Relaxed point defects in ThTiN2 (Pnma)

Each is one defect in a periodic cell, named by the atoms that it adds and removes. Nearby atoms may have rearranged, and its site needn't be the most stable one. Unless it was free, the lattice is the bulk crystal's, which may come from another functional.

O in place of one N atom (N47OTh24Ti24), relaxed in r2SCAN:
96
Lattice="11.4987 0 0 -5.7494 10.1443 0 5.7494 0 10.9864" pbc="T T T"
N 4.156 0.845 0.127
N 9.918 0.845 0.133
N -1.589 4.232 0.126
N 4.166 4.219 0.118
N -1.584 7.616 0.118
N 4.16 7.603 0.126
Ti 3.322 2.538 1.114
Ti 9.074 2.545 1.113
Ti -2.424 5.922 1.11
Ti 3.326 5.913 1.11
Ti -2.427 9.297 1.114
Ti 3.324 9.29 1.113
Th 0.46 0.845 1.546
Th 6.21 0.845 1.544
Th 0.466 4.227 1.545
Th 6.217 4.227 1.546
Th 0.467 7.608 1.546
Th 6.215 7.608 1.545
N 4.802 2.535 2.72
N 10.555 2.539 2.721
N -0.945 5.919 2.717
N 4.805 5.916 2.717
N -0.948 9.3 2.72
N 4.806 9.296 2.721
N 1.93 2.535 2.775
N 7.675 2.539 2.77
N 1.929 5.918 2.775
N 7.679 5.917 2.775
N -3.819 9.3 2.775
N 1.926 9.296 2.77
Th 9.079 0.845 3.941
Th 3.338 4.229 3.946
Th 9.09 4.226 3.948
Th 3.34 7.609 3.948
Th 9.087 7.606 3.946
Th 3.334 0.845 3.95
Ti 6.191 2.539 4.383
Ti 11.947 2.534 4.382
Ti 0.448 5.916 4.381
Ti 6.198 5.919 4.381
Ti 0.442 9.296 4.383
Ti 6.198 9.301 4.382
N 7.024 0.845 5.361
N 12.794 0.845 5.395
N 1.288 4.227 5.368
N 7.029 4.227 5.365
N 1.28 7.608 5.365
N 7.037 7.608 5.368
N 4.459 2.538 5.625
N 10.202 2.533 5.61
N 4.469 5.922 5.621
N 10.218 5.913 5.621
N -1.291 9.297 5.625
N 4.453 9.302 5.61
Ti 5.299 0.845 6.606
Ti 11.019 0.845 6.565
Ti 5.299 4.229 6.608
Ti 11.051 4.215 6.604
Ti -0.45 7.606 6.608
Ti 5.302 7.62 6.604
Th 2.422 2.548 7.032
Th 8.159 2.534 7.035
Th 2.413 5.922 7.038
Th 8.163 5.913 7.038
Th 2.409 9.301 7.035
Th 8.171 9.287 7.032
N 9.598 0.845 8.214
N 15.285 0.845 8.22
N 3.821 4.226 8.21
N 9.573 4.219 8.214
N 3.824 7.616 8.214
N 9.57 7.609 8.21
N 6.694 0.845 8.267
O 12.436 0.845 8.264
N 6.697 4.226 8.269
N 12.447 4.214 8.27
N 0.947 7.609 8.269
N 6.697 7.621 8.27
Th 5.289 2.538 9.443
Th 5.288 5.918 9.44
Th 11.038 5.917 9.44
Th 11.039 9.297 9.443
Th 11.022 2.545 9.452
Th 5.272 9.29 9.452
Ti 8.177 0.845 9.874
Ti 13.969 0.845 9.932
Ti 8.174 4.223 9.871
Ti 13.924 4.226 9.873
Ti 2.425 7.612 9.871
Ti 8.175 7.609 9.873
N 13.09 2.54 10.849
N 7.34 9.295 10.849
N 7.34 2.535 10.859
N 7.344 5.916 10.857
N 13.094 5.919 10.857
N 1.591 9.3 10.859
